Relaxed point defects in ZrO2 (I41/amd)

Each is one defect in a periodic cell, named by the atoms that it adds and removes. Nearby atoms may have rearranged, and its site needn't be the most stable one. Unless it was free, the lattice is the bulk crystal's, which may come from another functional.

Zr in place of one O atom (O35Zr19, charge +3, atomic moments summing to 0.8 μB), loosely relaxed in r2SCAN:
54
Lattice="-6.0205 -6.0205 -5.3477 -6.0205 6.0205 -5.3477 6.0205 -6.0205 -5.3477" pbc="T T T"
Zr -5.943 -3.968 -13.378
O -3.951 -7.866 -12.797
O -4.004 -4.145 -12.842
O -1.981 -8.17 -11.182
O -6.039 -3.884 -11.25
O -1.999 -3.93 -11.192
Zr -0.006 -7.99 -10.674
Zr -8.016 -4.02 -10.653
Zr -4.008 -3.993 -10.697
Zr -0.018 -3.925 -10.672
Zr -8.02 -0.007 -10.68
Zr -3.945 -8.038 -10.643
O 0.276 -10.003 -10.174
O -3.966 -6.014 -10.197
O 0.001 -5.946 -10.223
O -7.994 -2.018 -10.162
O -3.83 -1.952 -10.114
O -0.279 -1.755 -9.935
Zr -1.889 -0.318 -8.904
O -0.153 -8.01 -8.561
O -4.122 -4.024 -8.555
O 0.132 -3.997 -8.567
O -3.886 -8.048 -8.523
O -7.965 0 -8.547
O -4.025 -0.025 -8.49
Zr -3.958 -6.035 -8.074
Zr -0.038 -6.013 -8.073
Zr -4.139 -2.111 -7.96
Zr -8.014 -1.998 -8.035
Zr -8.024 1.985 -8.016
Zr -4.084 2.021 -7.997
Zr 0.157 -2.126 -7.861
O -1.969 1.518 -7.698
O -1.997 -5.832 -7.552
O -1.998 -1.922 -7.553
O -6.013 -5.991 -7.541
O 1.999 -6.034 -7.5
O -6.055 -1.964 -7.473
O -6.028 2.01 -7.469
O -3.937 -6.221 -5.927
O -0.056 -6.131 -5.929
O -3.998 -2 -5.87
O -3.985 2.184 -5.887
O 0.013 -2.073 -5.799
O 4.017 -5.909 -5.699
Zr -5.849 -5.89 -5.477
Zr 1.866 -6.001 -5.431
Zr -2.012 -2.016 -5.286
O -2.036 -4.019 -4.823
O 1.911 -4.047 -4.807
O -2 -0.001 -4.786
O -2.027 -2.01 -3.17
O -2.039 2.004 -3.203
Zr -2.008 0.001 -2.666

Zr in place of one O atom (O35Zr19, charge +5, atomic moments summing to 0.6 μB), loosely relaxed in r2SCAN:
54
Lattice="-6.0205 -6.0205 -5.3477 -6.0205 6.0205 -5.3477 6.0205 -6.0205 -5.3477" pbc="T T T"
Zr -5.907 -3.774 -13.156
O -3.996 -7.917 -12.802
O -3.995 -4.129 -12.8
O -1.965 -8.237 -11.208
O -1.964 -3.809 -11.209
O -6.029 -3.879 -11.119
Zr -3.95 -8.053 -10.661
Zr -3.95 -3.986 -10.659
Zr -8.005 -0.001 -10.688
O -0.011 -6.03 -10.316
O -3.926 -6.02 -10.229
O -8.045 -2.002 -10.182
O -4.045 -1.966 -10.143
O -0.207 -10.559 -9.695
O -0.202 -1.455 -9.681
Zr -1.736 0.003 -8.84
O 0.049 -4.045 -8.651
O 0.052 -8 -8.642
O -8.023 -0.001 -8.556
O -3.907 -8.041 -8.535
O -3.906 -3.999 -8.533
O -3.817 0.001 -8.529
Zr -3.895 -6.021 -8.135
Zr -0.004 -6.022 -8.062
Zr -8.034 -1.988 -8.054
Zr -8.035 1.987 -8.055
Zr -4.1 -2.073 -8.009
Zr -4.101 2.075 -8.01
Zr 0.113 -2.251 -7.813
O -6.008 -6.022 -7.662
O -1.952 -6.02 -7.589
O -1.966 -1.679 -7.569
O -1.967 1.682 -7.567
O 2.004 -6.02 -7.506
O -6.032 -1.894 -7.518
O -6.033 1.885 -7.522
O -3.924 -6.02 -5.985
O -0.041 -6.023 -5.956
O -4.04 -2.24 -5.887
O -4.043 2.238 -5.888
O -0.008 -2.142 -5.774
Zr -5.849 -6.014 -5.662
O 4.01 -6.018 -5.706
Zr 1.888 -6.02 -5.43
Zr -6.037 -1.963 -5.399
Zr -6.036 1.938 -5.406
Zr -2.038 -2.018 -5.286
Zr -2.041 2.017 -5.286
O 1.972 -4.053 -4.796
O -2.022 -4.021 -4.834
O -2.141 -0.001 -4.817
O -2.032 -2.014 -3.196
O -2.032 2.012 -3.196
Zr -2.046 -0.001 -2.724

Zr in place of one O atom (O35Zr19, charge -1, atomic moments summing to 0.6 μB), loosely relaxed in r2SCAN:
54
Lattice="-6.0205 -6.0205 -5.3477 -6.0205 6.0205 -5.3477 6.0205 -6.0205 -5.3477" pbc="T T T"
Zr -5.914 -4.114 -13.417
O -3.949 -7.96 -12.813
O -3.945 -4.095 -12.815
O -1.991 -8.06 -11.155
O -6.025 -4.039 -11.228
O -1.986 -3.969 -11.155
Zr -4.008 -8.023 -10.687
Zr -8 -4.017 -10.684
Zr -4.005 -4.011 -10.688
Zr 0.025 -3.996 -10.651
Zr -11.9 -0.008 -10.671
Zr -8.011 -0.001 -10.675
Zr 0.019 -8.052 -10.648
O 0.199 -10.025 -10.203
O -3.993 -6.018 -10.196
O 0.069 -6.021 -10.188
O -8.019 -2.022 -10.171
O -4.067 -2.023 -10.191
O 0.245 -2.021 -10.205
Zr -2.037 -0.006 -8.683
O -0.026 -8.043 -8.536
O -4.03 -4.023 -8.545
O -0.05 -4.002 -8.538
O -7.926 -0.002 -8.522
O -4.39 0 -8.506
Zr 0.101 -1.915 -8.068
Zr -3.994 -6.018 -8.042
Zr -0.012 -6.023 -8.046
Zr -8.01 -2.009 -8.001
Zr -4.1 -2.025 -8.017
Zr -8.005 2.006 -8.001
Zr -4.096 2.025 -8.02
O -1.991 -6.043 -7.574
O -2.019 -1.916 -7.615
O -2.014 1.911 -7.62
O 2.031 -6.019 -7.491
O -6.063 -2.095 -7.448
O -6.059 2.089 -7.449
O -3.899 -5.976 -5.961
O -0.054 -6.011 -5.923
O -3.973 -1.967 -5.875
O -0.007 -1.978 -5.881
O -3.969 1.953 -5.88
O 4.045 -6.023 -5.614
Zr 1.946 -6.018 -5.346
Zr -1.982 -2.007 -5.335
O -1.982 -3.999 -4.817
O 1.953 -3.993 -4.846
O -1.99 -0.002 -4.791
O -2.027 -1.996 -3.191
O 1.984 -1.995 -3.194
O -2.021 1.994 -3.195
Zr -1.985 -0.002 -2.639
O -0.008 -0.006 -2.175

Zr in place of one O atom (O35Zr19, charge -3, atomic moments summing to 0.6 μB), loosely relaxed in r2SCAN:
54
Lattice="-6.0205 -6.0205 -5.3477 -6.0205 6.0205 -5.3477 6.0205 -6.0205 -5.3477" pbc="T T T"
Zr -5.905 -4.096 -13.386
O -8.009 -3.902 -13.093
O -3.922 -7.926 -12.82
O -3.923 -4.121 -12.821
O -1.988 -8.107 -11.159
O -5.978 -3.938 -11.221
O -1.988 -3.931 -11.159
Zr 0.006 -8.059 -10.657
Zr -3.983 -8.036 -10.683
Zr -3.984 -4.002 -10.683
Zr 0.006 -3.986 -10.658
Zr -8.027 -0.001 -10.672
Zr -4.101 0.002 -10.669
Zr -11.934 -0.002 -10.632
O 0.172 -10.04 -10.177
O -3.99 -6.02 -10.2
O 0.03 -6.022 -10.211
O -8.015 -2.045 -10.219
O -4.051 -2.013 -10.181
O 0.176 -2.004 -10.176
O -7.931 -0.001 -8.563
O 0.043 -8.013 -8.548
O -4.077 -4.031 -8.542
O 0.044 -4.031 -8.549
O -4.424 0.001 -8.547
Zr -2.035 -0.004 -8.463
Zr -8.009 -2.058 -8.103
Zr -8.01 2.056 -8.103
Zr -4.019 -6.019 -8.033
Zr -0.014 -6.022 -8.047
Zr -4.08 -2.004 -7.987
Zr 0.118 -1.932 -8.036
Zr -4.082 2.006 -7.99
O -1.986 -2.122 -7.743
O -2.003 -6.02 -7.597
O -6.079 -2.093 -7.468
O -6.08 2.091 -7.469
O 2.014 -6.02 -7.446
O -3.927 -6.024 -5.952
O -0.06 -6.025 -5.925
O 0.044 -2.082 -5.872
O -4.013 -2.033 -5.855
O -4.012 2.032 -5.859
O 4 -6.018 -5.527
Zr -1.961 -1.796 -5.492
Zr -1.961 1.795 -5.492
O -1.994 -3.978 -4.87
O 1.967 -4.006 -4.834
O -1.743 -0.001 -4.578
O -2.093 -1.968 -3.171
O 1.942 -1.987 -3.194
O -2.092 1.967 -3.176
Zr -1.997 -0.001 -2.558
O -0.015 0.002 -2.109

One interstitial Zr atom (O80Zr41, charge +4), relaxed in r2SCAN:
121
Lattice="-12.0411 -4.0137 0 -4.0137 12.0411 0 -8.0274 4.0137 -10.6955" pbc="T T T"
Zr -16.149 3.991 -10.682
Zr -20.097 4.092 -10.694
Zr -16.026 7.949 -10.694
Zr -19.974 8.049 -10.682
Zr -20.067 12.041 -10.685
O -16.078 14.035 -10.272
O -12.016 14.06 -10.272
O -16.1 1.995 -10.164
O -20.103 2.066 -10.183
O -16.075 5.987 -10.156
O -12.027 6.038 -10.174
O -20.048 6.053 -10.156
O -20.023 10.046 -10.164
O -16.019 9.975 -10.183
O -12.054 10.015 -10.174
Zr -14.047 14.048 -10.106
O -12.14 3.974 -8.592
O -7.955 4.003 -8.604
O -16.124 12.05 -8.603
O -11.942 12.08 -8.593
O -16.052 0 -8.543
O -16.114 3.994 -8.533
O -20.007 8.046 -8.533
O -16.038 8.013 -8.53
O -12.038 8.027 -8.524
O -8.045 8.04 -8.53
O -10.033 2.007 -8.09
Zr -16.152 2 -8.01
Zr -12.251 1.99 -7.971
Zr -20.052 6.041 -7.999
Zr -16.069 5.999 -7.999
Zr -12.06 6.024 -7.996
Zr -8.063 6.053 -8.003
Zr -19.969 10.04 -8.01
Zr -16.017 10.001 -8.003
Zr -12.019 10.029 -7.996
Zr -11.829 14.063 -7.971
O -18.109 1.98 -7.473
O -14.151 1.996 -7.467
O -10.053 5.938 -7.516
O -18.061 6.018 -7.461
O -14.06 5.987 -7.5
O -18.012 10.058 -7.473
O -14.026 10.108 -7.515
O -10.02 10.066 -7.499
O -9.929 14.056 -7.467
O -11.989 2.001 -5.96
O -8.077 2.012 -5.959
O -12.051 6.029 -5.878
O -8.055 6.056 -5.868
O -16.024 10.002 -5.868
O -12.029 10.029 -5.878
O -16.091 2.011 -5.826
O -16.06 6.003 -5.846
O -20.03 10.032 -5.826
O -8.019 10.054 -5.846
Zr -14.06 6.017 -5.355
Zr -10.054 6.019 -5.352
Zr -14.025 10.034 -5.353
Zr -10.02 10.038 -5.354
Zr -14.114 2.005 -5.315
Zr -10.033 2.006 -5.28
Zr -5.952 2.008 -5.315
Zr -18.06 6.021 -5.325
Zr -6.063 6.008 -5.321
Zr -18.017 10.047 -5.321
O -14.003 0.009 -4.827
O -10.036 0.002 -4.843
O -13.99 4.006 -4.833
O -10.031 4.01 -4.843
O -6.063 4.004 -4.827
O -18.047 8.025 -4.777
O -14.023 8.023 -4.838
O -10.057 8.031 -4.837
O -6.033 8.03 -4.777
O -10.089 12.049 -4.832
O -14.046 -1.998 -3.174
O -14.069 2.016 -3.196
O -10.033 2.006 -3.241
O -5.998 1.997 -3.195
O -14.109 6.016 -3.194
O -10.011 6.022 -3.206
O -6.021 6.011 -3.174
O -14.068 10.031 -3.206
O -9.972 10.038 -3.194
O -6.019 10.034 -3.126
Zr -14.053 0.01 -2.67
Zr -10.064 -0.024 -2.687
Zr -6.077 -0.007 -2.702
Zr -13.99 4.019 -2.702
Zr -10.003 4.035 -2.687
Zr -6.014 4.003 -2.67
Zr -14.032 8.023 -2.725
Zr -10.048 8.031 -2.726
Zr -6.003 8.011 -2.702
Zr -6.037 12.057 -2.701
O -12.056 0.036 -2.154
O -8.059 -0.011 -2.168
O -12.008 4.022 -2.168
O -8.011 3.975 -2.153
O -12.04 8.026 -2.19
O -4.018 0.073 -2.102
O -4.013 4.012 -2.145
O -7.997 7.942 -2.115
O -4.008 7.952 -2.103
O -16.083 8.112 -2.115
O -10.075 -0.006 -0.536
O -6.114 -0.006 -0.529
O -13.954 4.02 -0.529
O -9.993 4.021 -0.536
O -6.009 3.981 -0.515
O -2.017 4.047 -0.516
O -14.004 8.03 -0.549
O -10.076 8.026 -0.549
O -2.018 -0.231 -0.362
O -6.008 8.258 -0.362
Zr -11.882 -3.834 -0.034
Zr -4.224 0.132 -0.025
Zr -4.013 4.013 -0.006
Zr -8.184 7.847 -0.034
Zr -3.803 7.894 -0.025

One O vacancy (O79Zr40, charge +2), loosely relaxed in r2SCAN:
119
Lattice="-12.0411 -4.0137 0 -4.0137 12.0411 0 -8.0274 4.0137 -10.6955" pbc="T T T"
Zr -16.054 8.027 -10.692
Zr -12.034 12.022 -10.694
O -16.05 2.01 -10.183
O -20.078 6.014 -10.195
O -16.07 6.015 -10.181
O -12.047 5.998 -10.192
O -16.044 10.038 -10.18
O -12.025 10.042 -10.187
O -20.062 10.056 -10.192
O -16.059 14.044 -10.182
O -12.039 14.219 -9.958
O -20.067 1.804 -9.944
O -16.037 0.019 -8.568
O -12.055 3.995 -8.567
O -11.982 7.98 -8.552
O -20.13 8.075 -8.554
O -16.11 4.008 -8.54
O -20.07 4.094 -8.521
O -16.055 8.027 -8.547
O -15.994 12.046 -8.539
O -12.04 11.964 -8.512
Zr -16.053 2.01 -8.029
Zr -12.04 2.003 -8.029
Zr -16.054 6.021 -8.032
Zr -12.031 5.964 -8.033
Zr -20.072 6.133 -8
Zr -12.037 9.923 -8
Zr -16.055 10.032 -8.031
Zr -20.077 10.091 -8.033
Zr -8.022 6.273 -7.92
Zr -12.046 13.795 -7.915
O -18.096 1.876 -7.504
O -14.046 2.007 -7.514
O -9.996 2.147 -7.504
O -9.985 5.866 -7.509
O -18.069 6.05 -7.515
O -14.035 5.992 -7.524
O -14.041 10 -7.514
O -10.034 10.032 -7.504
O -18.074 10.06 -7.525
O -10.083 14.209 -7.51
O -16.058 2.027 -5.883
O -12.035 1.991 -5.882
O -16.047 6.026 -5.883
O -12.025 6.025 -5.892
O -20.084 10.034 -5.892
O -16.062 10.035 -5.883
O -12.042 10.028 -5.874
O -8.026 10.047 -5.876
O -8.031 1.9 -5.823
O -8.022 6.126 -5.823
Zr -14.047 2.009 -5.356
Zr -18.051 6.021 -5.36
Zr -14.044 6.015 -5.37
Zr -18.063 10.044 -5.371
Zr -14.058 10.038 -5.361
Zr -10.057 2.015 -5.316
Zr -6.006 2.02 -5.319
Zr -10.047 6.012 -5.321
Zr -5.998 6.018 -5.318
Zr -10.035 10.037 -5.341
O -18.083 8.034 -4.858
O -14.026 8.026 -4.858
O -14.06 0.006 -4.834
O -10.057 0 -4.83
O -14.037 4.012 -4.833
O -9.994 4.012 -4.814
O -6.059 4.021 -4.813
O -10.035 8.026 -4.836
O -5.997 8.031 -4.828
O -10.031 12.047 -4.836
O -14.049 -2 -3.216
O -14.053 2.01 -3.195
O -10.067 2.005 -3.183
O -6.009 2.016 -3.191
O -14.043 6.019 -3.216
O -10.041 6.017 -3.191
O -5.984 6.029 -3.183
O -14.056 10.031 -3.21
O -10.035 10.037 -3.2
O -6.015 10.043 -3.21
Zr -14.052 0 -2.687
Zr -10.046 -0.012 -2.682
Zr -6.05 0.002 -2.686
Zr -14.044 4.018 -2.684
Zr -10.03 4.013 -2.659
Zr -6.024 4.02 -2.658
Zr -13.988 8.023 -2.726
Zr -10.004 8.031 -2.686
Zr -6.007 8.044 -2.679
Zr -6.08 12.05 -2.726
O -8.055 0.022 -2.154
O -16.054 8.029 -2.215
O -12.015 8.036 -2.182
O -8 8.018 -2.152
O -8.053 12.043 -2.181
O -12.05 0.004 -2.124
O -16.045 4.037 -2.121
O -12.049 4.017 -2.147
O -8.026 4.016 -2.149
O -4.004 4.02 -2.146
O -2.016 -0.01 -0.573
O -14.038 8.023 -0.573
O -10.064 -0.08 -0.503
O -6.036 -0.013 -0.534
O -1.989 3.932 -0.504
O -10.039 4.022 -0.512
O -6.014 4.005 -0.511
O -14.063 4.082 -0.503
O -10.018 8.036 -0.534
O -5.99 8.094 -0.501
Zr -16.054 8.02 -0.197
Zr -12.046 0.028 -0.002
Zr -8.039 -0.003 -0.003
Zr -4.035 -0.016 -0.029
Zr -12.044 4.049 -0.018
Zr -4.009 3.983 -0.014
Zr -12.019 8.045 -0.03
Zr -8.015 8.03 -0.002

One interstitial O atom (O81Zr40, charge -2), relaxed in r2SCAN:
121
Lattice="-12.0411 -4.0137 0 -4.0137 12.0411 0 -8.0274 4.0137 -10.6955" pbc="T T T"
Zr -20.09 4.01 -10.691
Zr -20.139 8.027 -10.663
Zr -12.066 8.049 -10.686
Zr -16.06 8.057 -10.657
Zr -20.037 12.043 -10.691
Zr -15.996 12.092 -10.624
Zr -12.104 12.081 -10.629
O -20.088 2.017 -10.193
O -15.988 2.017 -10.187
O -20.069 6.016 -10.159
O -16.071 6.033 -10.166
O -12.03 6.041 -10.189
O -20.163 10.035 -10.165
O -12.131 10.036 -10.157
O -16.218 14.089 -10.245
O -11.884 14.077 -10.247
O -15.996 10.044 -10.146
O -14.054 13.222 -8.91
O -12.016 4.033 -8.601
O -8.041 4.019 -8.6
O -16.007 0.006 -8.542
O -20.045 4.003 -8.541
O -16.058 4.026 -8.547
O -20.156 8.018 -8.514
O -16.055 8.036 -8.514
O -12.053 8.029 -8.54
O -16.335 12.026 -8.519
O -11.779 12.006 -8.526
Zr -11.721 2.016 -8.066
Zr -12.368 14.045 -8.064
Zr -15.948 2.015 -8.023
Zr -20.077 6.004 -8.01
Zr -16.043 6.031 -8.018
Zr -12.008 6.014 -8.038
Zr -8.003 5.993 -8.035
Zr -20.182 10.042 -8.005
Zr -16.118 10.083 -7.999
Zr -12.048 10.063 -8.012
O -18.028 2.005 -7.524
O -13.983 2.109 -7.507
O -18.059 6.029 -7.504
O -14.03 6.018 -7.505
O -10.014 6.067 -7.496
O -10.03 9.924 -7.476
O -18.127 9.954 -7.481
O -14.073 10.124 -7.489
O -10.114 14.145 -7.509
O -10.038 2.834 -7.118
O -11.975 1.739 -5.897
O -8.117 1.728 -5.899
O -16.016 1.929 -5.878
O -16.038 5.983 -5.865
O -12.015 5.98 -5.869
O -8.013 5.962 -5.88
O -20.136 9.99 -5.858
O -8.022 10.01 -5.858
O -16.088 10.02 -5.846
O -12.054 10.023 -5.849
Zr -13.97 1.96 -5.423
Zr -6.121 1.961 -5.426
Zr -18.055 5.985 -5.355
Zr -14.021 5.984 -5.352
Zr -5.988 5.97 -5.394
Zr -18.12 9.997 -5.362
Zr -10.01 5.994 -5.337
Zr -14.072 10.033 -5.342
Zr -10.042 9.996 -5.343
Zr -10.045 2.04 -5.234
O -13.991 3.967 -4.851
O -6.098 3.966 -4.857
O -6.011 7.983 -4.877
O -14.097 -0.04 -4.835
O -10.051 -0.027 -4.765
O -18.067 7.993 -4.839
O -14.031 8.004 -4.844
O -10.007 7.993 -4.817
O -10.012 12.004 -4.844
O -10.038 4.035 -4.679
O -14.065 -2.04 -3.192
O -14.015 1.972 -3.207
O -6.109 1.983 -3.218
O -14.036 5.982 -3.208
O -10.021 6.03 -3.151
O -6.016 5.972 -3.233
O -14.059 9.996 -3.182
O -10.063 10.019 -3.192
O -6.018 9.999 -3.215
O -10.056 2.007 -3.081
Zr -14.073 -0.025 -2.687
Zr -10.051 -0.035 -2.653
Zr -6.035 -0.007 -2.697
Zr -14.081 3.963 -2.669
Zr -6.05 3.971 -2.686
Zr -14.024 7.997 -2.683
Zr -6.021 7.977 -2.702
Zr -6.019 12.008 -2.684
Zr -10.061 4.041 -2.58
Zr -10 8.017 -2.641
O -8.045 -0.053 -2.154
O -16.063 4.03 -2.173
O -4.039 3.984 -2.168
O -16.043 7.985 -2.19
O -8.039 12.02 -2.193
O -12.063 -0.054 -2.145
O -12.072 4.032 -2.108
O -8.045 4.029 -2.114
O -12.022 8.003 -2.15
O -8.014 8.071 -2.147
O -6.041 0.098 -0.552
O -6.02 7.9 -0.616
O -10.046 0.001 -0.496
O -2.008 -0.025 -0.546
O -14.095 3.915 -0.521
O -6.035 3.979 -0.526
O -2.03 4.057 -0.524
O -10.007 7.953 -0.507
O -14.021 8.109 -0.543
O -10.061 4.052 -0.435
Zr -8.032 0.012 0.001
Zr -4.035 0.009 -0.026
Zr -16.03 8.02 -0.029
